Relaxed structures: Zn0.6875Cd0.3125Se/Zn0.5625Cd0.4375Se0.75Te0.25 on Zn0.5625Cd0.4375Se0.75Te0.25(001)

Each layer is strained to the substrate's lattice, and an alloy is one quasirandom cell.

Bulk Zn0.6875Cd0.3125Se, strained in its (001) plane (5 Cd, 16 Se and 11 Zn atoms), relaxed in r2SCAN+rVV10:
32
Lattice="8.4273 0 0 0 8.4273 0 0 0 11.1353" pbc="T T T"
Zn 0.02 0.018 0.789
Cd 4.199 0.027 0.786
Zn 0.019 4.189 0.803
Zn 4.195 4.19 0.789
Se 6.319 4.199 2.124
Se 6.439 0.005 2.184
Se 2.11 4.212 2.157
Se 1.991 8.426 2.217
Zn 2.071 2.111 3.481
Zn 6.358 2.109 3.47
Zn 2.074 6.314 3.49
Zn 6.361 6.312 3.481
Se 4.214 2 4.712
Se 4.208 6.427 4.744
Se 0 2.12 4.833
Se 0.015 6.309 4.866
Zn 0.018 0.02 6.171
Zn 4.192 0.019 6.163
Zn 0.018 4.196 6.169
Cd 4.18 4.198 6.166
Se 6.317 0.006 7.45
Se 2.106 0.114 7.547
Se 6.432 4.212 7.524
Se 1.981 4.104 7.623
Zn 2.066 2.101 9.048
Cd 2.064 6.338 9.03
Cd 6.367 6.339 9.048
Cd 6.362 2.093 9.067
Se 4.102 2.218 10.444
Se 4.212 6.209 10.543
Se 0.112 2.094 10.574
Se 0.006 6.324 10.672

Bulk Zn0.5625Cd0.4375Se0.75Te0.25, strained in its (001) plane (7 Cd, 12 Se, 4 Te and 9 Zn atoms), relaxed in r2SCAN+rVV10:
32
Lattice="8.4273 0 0 0 8.4273 0 0 0 11.8858" pbc="T T T"
Cd 0.032 4.289 0.694
Zn 0.107 8.383 0.654
Cd 4.065 0.025 0.778
Cd 4.167 4.206 0.866
Te 6.449 8.339 2.198
Se 6.374 4.323 2.312
Se 1.923 8.424 2.327
Se 2.031 4.198 2.435
Zn 1.954 2.073 3.746
Zn 1.965 6.337 3.708
Cd 6.457 2.169 3.808
Zn 6.46 6.272 3.774
Te 4.203 6.384 5.097
Se 0.014 6.304 5.23
Te 4.099 2.023 5.267
Se 0.119 2.116 5.392
Zn 0.014 8.377 6.631
Zn 0.032 4.261 6.657
Zn 4.209 8.347 6.794
Cd 4.21 4.274 6.884
Se 2.061 8.313 8.046
Se 6.374 8.332 8.033
Se 1.928 4.313 8.192
Se 6.515 4.303 8.179
Zn 1.969 6.356 9.519
Zn 6.471 6.368 9.531
Cd 2.066 2.06 9.567
Cd 6.387 2.054 9.608
Te 4.201 6.302 10.895
Se 0.031 6.445 11.015
Se 4.206 2.139 11.102
Se 0.035 2.01 11.231

A superlattice of the two layers (17 Cd, 41 Se, 7 Te and 31 Zn atoms), relaxed in r2SCAN:
96
Lattice="8.4273 0 0 0 8.4273 0 0 0 34.554" pbc="T T T"
Zn 0.032 4.227 0.728
Zn 0.015 8.39 0.663
Zn 4.177 4.224 0.842
Cd 4.213 8.389 0.858
Se 6.349 4.221 2.102
Se 2.073 4.234 2.161
Se 1.941 8.398 2.18
Se 6.493 8.403 2.163
Zn 2.045 2.097 3.44
Zn 6.384 2.105 3.429
Zn 2.048 6.321 3.498
Zn 6.39 6.305 3.488
Se 4.214 1.996 4.65
Se 4.209 6.425 4.72
Se 0 2.116 4.827
Se 0.016 6.307 4.898
Zn 4.191 0.026 6.127
Cd 4.175 4.184 6.139
Zn 0.015 0.027 6.179
Zn 0.015 4.183 6.18
Se 6.306 0.009 7.438
Se 2.116 0.117 7.539
Se 6.42 4.208 7.518
Se 1.987 4.101 7.623
Cd 2.07 6.341 9.029
Cd 6.37 6.343 9.04
Zn 2.07 2.097 9.053
Cd 6.364 2.089 9.062
Se 4.109 2.223 10.44
Se 4.221 6.202 10.546
Se 0.11 2.08 10.571
Se 0.006 6.338 10.675
Cd 4.211 0.03 11.905
Zn 0.014 4.185 11.919
Zn 4.21 4.183 11.936
Zn 0.027 0.022 11.963
Se 6.422 0.022 13.347
Se 2.099 4.201 13.261
Se 6.341 4.185 13.268
Se 2.027 0.013 13.368
Zn 2.091 2.138 14.63
Zn 2.101 6.291 14.593
Zn 6.354 6.307 14.608
Zn 6.353 2.117 14.662
Se 4.202 2.147 15.921
Se 4.204 6.291 15.871
Se 0.039 6.385 15.947
Se 0.03 2.048 15.995
Zn 0.108 8.417 17.348
Cd 4.071 8.418 17.442
Cd 0.033 4.235 17.482
Cd 4.168 4.239 17.55
Te 6.445 8.352 18.885
Se 1.934 0.01 19.014
Se 6.347 4.323 19.042
Se 2.062 4.2 19.164
Zn 1.965 6.352 20.414
Zn 1.967 2.072 20.465
Cd 6.43 2.161 20.524
Zn 6.46 6.289 20.473
Te 4.203 6.402 21.803
Se 0.012 6.315 21.934
Te 4.092 2.029 22
Se 0.111 2.119 22.089
Zn 0.01 8.388 23.341
Zn 0.029 4.265 23.36
Zn 4.206 8.35 23.512
Cd 4.208 4.295 23.595
Se 6.371 8.342 24.741
Se 2.057 8.317 24.754
Se 1.923 4.316 24.904
Se 6.514 4.306 24.892
Zn 1.967 6.363 26.228
Zn 6.468 6.378 26.233
Cd 2.068 2.058 26.28
Cd 6.376 2.055 26.327
Te 4.199 6.317 27.599
Se 0.025 6.47 27.715
Se 4.201 2.138 27.826
Se 0.031 1.987 27.943
Cd 0.024 4.293 29.226
Zn 0.098 8.377 29.291
Cd 4.063 0.023 29.388
Cd 4.159 4.223 29.456
Te 6.435 8.312 30.834
Se 6.387 4.332 30.861
Se 1.999 4.21 30.982
Se 1.93 8.408 30.954
Zn 1.933 2.1 32.306
Zn 1.961 6.301 32.328
Cd 6.465 2.19 32.366
Zn 6.464 6.226 32.394
Te 4.199 6.216 33.719
Te 4.091 2.182 33.794
Se 0.015 6.285 33.861
Se 0.115 2.114 33.965
